Relaxed crystal structures

Fe2Co (Cmmm), relaxed in r2SCAN:
{"group": "Cmmm", "cell": {"a": 4.02, "b": 12.08, "c": 2.826}, "sites": [["Fe", "2a", 0, 0, 0], ["Fe", "2c", 0.5, 0, 0.5], ["Fe", "4j", 0, 0.1679, 0.5], ["Co", "4i", 0, 0.3332, 0]]}

Fe2Co (P4/nmm), relaxed in r2SCAN:
{"group": "P4/nmm", "origin": 1, "cell": {"a": 4.008, "c": 8.507}, "sites": [["Co", "2c", 0, 0.5, 0.0003], ["Co", "2c", 0, 0.5, 0.333], ["Fe", "2c", 0, 0.5, 0.6676], ["Fe", "2b", 0, 0, 0.5], ["Fe", "4f", 0, 0, 0.1659]]}
